Relaxed crystal structures

Zr4GeSb7 (Pm), relaxed in r2SCAN:
{"group": "Pm", "cell": {"a": 7.336, "b": 3.979, "c": 9.663, "beta": 90.42}, "sites": [["Zr", "1a", 0, 0, 0], ["Zr", "1a", 0.4935, 0, 0.1722], ["Zr", "1b", 0.019, 0.5, 0.5052], ["Zr", "1b", 0.5192, 0.5, 0.6825], ["Ge", "1a", 0.3909, 0, 0.8854], ["Sb", "1a", 0.3283, 0, 0.4908], ["Sb", "1a", 0.8328, 0, 0.6964], ["Sb", "1a", 0.888, 0, 0.294], ["Sb", "1b", 0.1471, 0.5, 0.8016], ["Sb", "1b", 0.1864, 0.5, 0.1902], ["Sb", "1b", 0.6243, 0.5, 0.3854], ["Sb", "1b", 0.6767, 0.5, 0.9814]]}
